Relaxed structures from a DFT study of a free-standing (101) film of 8 cation layers cut from tetragonal (P42/nmc) HfO2; indexed on a 3.6 × 3.6 × 5.2 Å cell, in-plane lattice relaxed, with areas as cut, bare

They can include metastable forms, forms that only their symmetry keeps from distorting, and reference structures, such as a clean host or a free molecule. Many lattices were held, and may come from another functional. Learned potentials proposed many of the starting structures, and made any amorphous part.

A film (32 Hf and 64 O atoms), relaxed in r2SCAN+rVV10 with the lattice free:
96
Lattice="6.7799 0.0004 0 3.3904 5.7256 0 0 0 40.4" pbc="T T F"
O 3.395 5.151 6.998
O 6.785 5.151 6.998
O 1.701 2.615 7.288
O 5.091 2.615 7.288
Hf 1.7 0.537 7.723
Hf 5.09 0.537 7.723
Hf 3.395 3.372 8.275
Hf 6.785 3.372 8.275
O 3.395 1.323 8.671
O 6.785 1.323 8.671
O 5.091 4.647 9.022
O 8.481 4.647 9.022
O 3.396 3.323 10.412
O 6.786 3.323 10.412
O 1.701 0.997 10.895
O 5.091 0.997 10.895
Hf 5.092 4.631 11.123
Hf 8.482 4.631 11.123
Hf 3.396 1.682 11.814
Hf 6.786 1.683 11.814
O 3.397 5.314 12.06
O 6.787 5.314 12.06
O 5.092 3.026 12.502
O 8.482 3.026 12.502
O 3.397 1.652 13.909
O 6.787 1.653 13.909
O 5.093 5.094 14.384
O 8.483 5.094 14.384
Hf 5.093 2.999 14.589
Hf 8.483 2.999 14.59
Hf 3.397 0.039 15.322
Hf 6.787 0.039 15.322
O 3.398 3.669 15.531
O 6.788 3.67 15.531
O 1.703 1.391 15.995
O 5.093 1.392 15.995
O 0.008 0.013 17.41
O 3.397 0.013 17.41
O 5.093 3.461 17.88
O 8.483 3.461 17.88
Hf 1.703 1.366 18.081
Hf 5.093 1.366 18.081
Hf 3.398 4.129 18.822
Hf 6.788 4.13 18.822
O 3.398 2.035 19.025
O 6.788 2.035 19.024
O 5.094 5.483 19.493
O 8.484 5.484 19.493
O 3.399 4.105 20.908
O 6.789 4.105 20.908
O 1.704 1.828 21.376
O 5.094 1.828 21.376
Hf 5.094 5.459 21.579
Hf 8.484 5.459 21.579
Hf 3.399 2.497 22.319
Hf 6.789 2.497 22.319
O 3.399 0.402 22.521
O 6.789 0.402 22.521
O 5.095 3.85 22.99
O 8.485 3.85 22.99
O 3.4 2.473 24.405
O 6.79 2.473 24.405
O 1.705 0.195 24.869
O 5.095 0.195 24.869
Hf 5.096 3.825 25.078
Hf 8.486 3.826 25.078
Hf 3.4 0.866 25.811
Hf 6.79 0.866 25.811
O 3.401 4.497 26.016
O 6.791 4.497 26.016
O 1.706 2.212 26.491
O 5.096 2.212 26.491
O 3.401 0.84 27.898
O 6.791 0.84 27.898
O 5.097 4.277 28.34
O 8.487 4.278 28.34
Hf 1.707 2.183 28.586
Hf 5.097 2.184 28.586
Hf 3.402 4.961 29.277
Hf 6.792 4.961 29.277
O 3.402 2.869 29.504
O 6.792 2.869 29.504
O 1.707 0.543 29.988
O 5.097 0.543 29.988
O 3.403 4.945 31.378
O 6.793 4.945 31.378
O 1.708 2.544 31.728
O 5.098 2.544 31.728
Hf 1.708 0.495 32.124
Hf 5.098 0.495 32.124
Hf 3.404 3.33 32.678
Hf 6.794 3.331 32.677
O 3.403 1.252 33.111
O 6.793 1.252 33.112
O 5.098 4.442 33.402
O 8.488 4.442 33.402
